Relaxed surfaces of PdSnF8 (C2)

Miller indices refer to the conventional cell with roughly a = 9.6 Å, b = 5.9 Å, c = 6.9 Å, beta = 135.7°. A slab's termination, or an adsorbate's site, needn't be the most stable one. Unless it was free, the lattice is the bulk crystal's, which may come from another functional.

A (100) slab (32 F, 4 Pd and 4 Sn atoms), relaxed in r2SCAN+rVV10:
40
Lattice="5.7857 0 0 0 6.944 0 0 0 27.9343" pbc="T T F"
F 5.149 6.744 7.345
F 4.53 3.68 7.511
F 1.205 1.07 8.749
F 0.682 5.199 9.057
Pd 5.553 6.908 9.13
F 4.528 1.613 9.161
Sn 4.891 3.693 9.343
F 4.094 5.567 9.496
F 3.118 3.348 10.41
F 0.32 3.166 10.669
F 2.916 0.416 10.858
F 0.172 0.125 11.129
F 4.33 4.886 12.082
F 1.682 5.044 12.109
Sn 1.79 0.139 12.345
Pd 3.035 3.583 12.345
F 4.278 2.227 12.546
F 1.651 2.163 12.626
F 0.165 0.03 13.669
F 2.975 6.819 13.793
F 0.082 3.996 14.141
F 3.058 3.841 14.266
F 4.544 1.708 15.308
F 1.385 1.644 15.388
Pd 0.142 0.288 15.59
Sn 4.683 3.733 15.59
F 4.575 5.771 15.826
F 1.437 5.929 15.852
F 3.065 3.746 16.806
F 0.023 3.455 17.076
F 3.213 0.705 17.265
F 0.225 0.523 17.524
F 1.201 5.248 18.438
Sn 1.998 0.178 18.591
F 1.635 2.258 18.774
Pd 2.661 3.907 18.804
F 3.575 5.616 18.878
F 4.098 2.801 19.185
F 1.637 0.192 20.423
F 2.257 4.071 20.589

A (100) slab (48 F, 6 Pd and 6 Sn atoms), relaxed in r2SCAN+rVV10 with the first 20 atoms held:
60
Lattice="5.7857 0 0 0 6.944 0 0 0 34.4289" pbc="T T F"
F 5.724 3.938 14.084
F 2.887 3.823 14.3
F 1.208 1.651 15.399
F 4.348 1.702 15.394
Pd 5.755 0.266 15.591
Sn 4.584 3.738 15.591
F 1.208 5.826 15.783
F 4.348 5.774 15.788
F 2.887 3.654 16.882
F 5.724 3.538 17.098
F 2.831 0.599 17.331
F 5.779 0.484 17.547
F 1.455 5.307 18.641
F 4.101 5.256 18.646
Sn 1.691 0.399 18.838
Pd 2.862 3.871 18.838
F 1.455 2.435 19.035
F 4.101 2.487 19.03
F 5.779 0.315 20.129
F 2.831 0.199 20.345
F 4.974 6.743 7.358
F 4.351 3.676 7.528
F 1.034 1.069 8.759
F 0.512 5.195 9.063
Pd 5.385 6.905 9.142
F 4.359 1.611 9.179
Sn 4.72 3.689 9.358
F 3.927 5.563 9.515
F 2.952 3.349 10.438
F 0.146 3.172 10.691
F 2.752 0.411 10.87
F 0.01 0.12 11.137
F 4.157 4.89 12.119
F 1.518 5.042 12.131
Sn 1.625 0.137 12.357
Pd 2.867 3.579 12.373
F 1.482 2.16 12.634
F 4.105 2.218 12.574
F 5.774 0.041 13.666
F 2.803 6.834 13.812
F 5.696 4.248 20.617
F 2.881 4.096 20.763
F 4.375 1.977 21.794
F 1.212 1.92 21.855
Pd 5.76 0.558 22.055
Sn 4.518 4.001 22.072
F 4.41 6.039 22.298
F 1.264 6.191 22.31
F 2.903 4.018 23.292
F 5.645 3.726 23.559
F 3.039 0.965 23.738
F 0.059 0.788 23.991
F 1.034 5.518 24.914
Sn 1.827 0.449 25.07
F 1.466 2.526 25.25
Pd 2.492 4.176 25.287
F 3.405 5.886 25.365
F 3.927 3.069 25.67
F 1.458 0.461 26.901
F 2.081 4.338 27.071
